Relaxed crystal structures

Zr4AlGe7 (I-4m2), relaxed in r2SCAN:
{"group": "I-4m2", "cell": {"a": 3.801, "c": 30.156}, "sites": [["Zr", "4e", 0, 0, 0.1776], ["Zr", "4f", 0, 0.5, 0.0743], ["Al", "2a", 0, 0, 0], ["Ge", "2b", 0, 0, 0.5], ["Ge", "2c", 0, 0.5, 0.25], ["Ge", "2d", 0, 0.5, 0.75], ["Ge", "4e", 0, 0, 0.3472], ["Ge", "4f", 0, 0.5, 0.5924]]}

Zr3Cu4Si2 (P-62m), relaxed in r2SCAN:
{"group": "P-62m", "cell": {"a": 6.332, "c": 3.988}, "sites": [["Zr", "3f", 0.4107, 0, 0], ["Cu", "1a", 0, 0, 0], ["Cu", "3g", 0.7541, 0, 0.5], ["Si", "2d", "1/3", "2/3", 0.5]]}
